Relaxed surfaces of PtK3O4 (Pnnm)

Miller indices refer to the conventional cell with roughly a = 5.9 Å, b = 6.0 Å, c = 8.8 Å. A slab's termination, or an adsorbate's site, needn't be the most stable one. Unless it was free, the lattice is the bulk crystal's, which may come from another functional.

A (110) slab (24 K, 32 O and 8 Pt atoms), relaxed in r2SCAN with the first 28 atoms held:
64
Lattice="8.3514 0 0 0 9.0346 0 0 0 32.201" pbc="T T F"
O 4.173 4.517 12.304
O 7.298 0 13.449
Pt 0.719 0 14.02
K 4.894 0 14.02
O 0.719 1.892 14.02
O 4.894 2.625 14.02
K 0.719 4.517 14.02
Pt 4.894 4.517 14.02
O 4.894 6.409 14.02
O 0.719 7.142 14.02
O 2.491 0 14.591
O 5.615 4.517 15.737
K 2.986 2.169 16.1
K 7.162 2.349 16.1
K 7.162 6.686 16.1
K 2.986 6.866 16.1
O 0.357 4.517 16.464
O 3.481 0 17.61
K 1.078 0 18.181
Pt 5.254 0 18.181
O 5.254 1.892 18.181
O 1.078 2.625 18.181
Pt 1.078 4.517 18.181
K 5.254 4.517 18.181
O 1.078 6.409 18.181
O 5.254 7.142 18.181
O 7.026 0 18.752
O 1.799 4.517 19.897
K 6.642 2.163 8.315
K 6.642 6.872 8.315
O 6.912 4.517 8.969
O 6.479 0 9.536
K 4.191 4.517 9.811
O 4.698 1.886 10.117
O 0.142 2.633 10.066
Pt 0.087 4.517 10.106
O 0.142 6.401 10.066
O 4.698 7.149 10.117
Pt 4.701 0 10.179
K 0.576 0 10.349
O 3.018 0 10.964
O 1.403 4.517 11.424
K 6.701 2.214 12.028
K 6.701 6.821 12.028
K 2.715 2.316 12.102
K 2.715 6.719 12.102
K 3.085 2.261 20.114
K 3.085 6.774 20.114
K 7.528 2.174 20.228
K 7.528 6.861 20.228
O 6.691 4.517 20.755
K 5.412 0 21.57
O 7.849 0 21.755
O 5.164 2.632 21.822
Pt 5.167 4.517 21.834
O 5.164 6.403 21.822
Pt 1.293 0 22.161
O 1.31 1.887 22.159
K 0.82 4.517 22.233
O 1.31 7.148 22.159
O 3.134 0 22.594
O 3.582 4.517 22.869
K 3.423 2.204 23.732
K 3.423 6.831 23.732

A (110) slab (24 K, 32 O and 8 Pt atoms, net moment 2.1 μB), relaxed in r2SCAN with the first 30 atoms held:
64
Lattice="8.3514 0 0 0 9.0346 0 0 0 31.0555" pbc="T T F"
K 6.802 2.169 12.304
K 2.627 2.349 12.304
K 2.627 6.686 12.304
K 6.802 6.866 12.304
O 4.173 4.517 12.668
O 7.298 0 13.813
Pt 0.719 0 14.384
K 4.894 0 14.384
O 0.719 1.892 14.384
O 4.894 2.625 14.384
K 0.719 4.517 14.384
Pt 4.894 4.517 14.384
O 4.894 6.409 14.384
O 0.719 7.142 14.384
O 2.491 0 14.955
O 5.615 4.517 16.1
K 2.986 2.169 16.464
K 7.162 2.349 16.464
K 7.162 6.686 16.464
K 2.986 6.866 16.464
O 0.357 4.517 16.828
O 3.481 0 17.973
K 1.078 0 18.544
Pt 5.254 0 18.544
O 5.254 1.892 18.544
O 1.078 2.625 18.544
Pt 1.078 4.517 18.544
K 5.254 4.517 18.544
O 1.078 6.409 18.544
O 5.254 7.142 18.544
O 4.891 4.517 8.092
K 6.866 2.435 8.487
O 0.999 4.517 8.493
K 6.866 6.6 8.487
K 2.819 2.609 8.758
K 2.819 6.425 8.758
O 6.566 0 9.408
Pt 4.855 0 10.2
O 4.886 1.919 10.271
O 0.526 2.572 10.307
Pt 0.45 4.517 10.289
O 0.526 6.462 10.307
O 4.886 7.116 10.271
K 5.361 4.517 10.536
K 0.5 0 10.706
O 3.093 0 10.845
O 8.016 4.517 11.986
O 7.02 0 19.123
O 1.552 4.517 20.335
K 3.211 2.21 20.369
K 3.211 6.824 20.369
K 7.669 2.148 20.717
K 7.669 6.886 20.717
O 4.29 4.517 21.168
O 3.337 0 21.995
Pt 1.483 0 22.255
O 7.975 0 22.307
O 1.487 1.861 22.303
O 1.487 7.173 22.303
Pt 5.608 4.517 22.413
K 1.854 4.517 22.844
O 6.17 2.913 22.946
O 6.17 6.122 22.946
K 5.608 0 23.252
